Relaxed structures from a DFT study of a free-standing 1.76 nm thick (111) film of Rh (Fm-3m); 8 atomic layers, with 8 F atoms/nm² adsorbed in an ordered layer on the top face

They can include metastable forms, forms that only their symmetry keeps from distorting, and reference structures, such as a clean host or a free molecule. Many lattices were held, and may come from another functional.

A film (1 F and 16 Rh atoms), relaxed in PBEsol:
17
Lattice="4.0353 2.3298 0 -1.3451 2.3298 0 0 0 30.4" pbc="T T F"
Rh -0.003 3.098 7.63
Rh 2.689 3.099 7.632
Rh 1.345 2.325 9.761
Rh 2.691 4.655 9.763
Rh 0.001 1.549 11.918
Rh 1.345 3.88 11.919
Rh 1.342 0.782 14.107
Rh 2.693 3.11 14.102
Rh 0.004 0.021 16.277
Rh 1.347 2.349 16.281
Rh 0.01 1.585 18.471
Rh 2.705 1.577 18.453
Rh 2.692 3.119 20.593
Rh 0.004 3.095 20.678
Rh -0.017 0.049 22.758
Rh 1.345 2.326 22.754
F 2.715 2.135 24.373

A film (1 F and 16 Rh atoms), relaxed in PBEsol:
17
Lattice="4.0353 2.3298 0 -1.3451 2.3298 0 0 0 30.4" pbc="T T F"
Rh -0.003 3.098 7.612
Rh 2.69 3.1 7.614
Rh 1.345 2.325 9.743
Rh 2.69 4.655 9.746
Rh -0.003 1.55 11.901
Rh 1.341 3.88 11.903
Rh 1.335 0.776 14.092
Rh 2.685 3.108 14.086
Rh 1.335 2.336 16.269
Rh 4.028 2.337 16.26
Rh 2.685 1.568 18.437
Rh -0.004 1.569 18.458
Rh 2.658 3.109 20.571
Rh 1.306 0.776 20.674
Rh 1.287 2.32 22.738
Rh 4 2.333 22.733
F 2.836 1.662 24.32

A film (1 F and 16 Rh atoms), relaxed in r2SCAN:
17
Lattice="4.0353 2.3298 0 -1.3451 2.3298 0 0 0 30.4" pbc="T T F"
Rh 0.046 3.087 7.532
Rh 2.734 3.085 7.529
Rh -1.298 2.309 9.683
Rh 1.393 2.309 9.684
Rh 0.048 1.531 11.863
Rh 1.392 3.863 11.86
Rh 0.05 3.085 14.066
Rh 2.737 3.079 14.073
Rh -1.289 2.3 16.272
Rh 1.406 2.301 16.263
Rh 0.065 1.531 18.458
Rh 1.415 3.854 18.485
Rh 0.042 3.08 20.617
Rh 2.717 3.091 20.72
Rh -1.321 2.298 22.811
Rh 1.409 2.274 22.815
F 0.489 1.311 24.426

A film (1 F and 16 Rh atoms), relaxed in PBEsol:
17
Lattice="4.0353 2.3298 0 -1.3451 2.3298 0 0 0 30.4" pbc="T T F"
Rh -0.005 3.099 7.642
Rh 2.688 3.1 7.64
Rh 1.345 2.324 9.772
Rh 2.691 4.655 9.772
Rh -0.001 1.548 11.93
Rh 1.345 3.878 11.928
Rh 0.003 3.103 14.116
Rh 2.692 3.102 14.113
Rh 1.344 2.324 16.288
Rh 2.691 4.655 16.292
Rh -0.002 1.547 18.486
Rh 1.343 3.877 18.46
Rh -0.006 3.098 20.636
Rh 2.688 3.1 20.652
Rh 1.35 2.327 22.746
Rh -1.343 2.326 22.773
F -1.299 2.351 24.667

A film (1 F and 16 Rh atoms), relaxed in r2SCAN:
17
Lattice="4.0353 2.3298 0 -1.3451 2.3298 0 0 0 30.4" pbc="T T F"
Rh -0.038 3.079 7.572
Rh 2.652 3.079 7.569
Rh 1.304 2.301 9.725
Rh 2.648 4.63 9.722
Rh -0.045 1.522 11.901
Rh 1.3 3.852 11.901
Rh -0.046 3.074 14.108
Rh 2.64 3.072 14.111
Rh 1.29 2.293 16.306
Rh 2.633 4.621 16.311
Rh -0.069 1.508 18.512
Rh 1.277 3.838 18.514
Rh -0.053 3.07 20.671
Rh 2.628 3.065 20.737
Rh 2.646 4.629 22.849
Rh 1.3 2.298 22.851
F -0.506 2.809 24.554
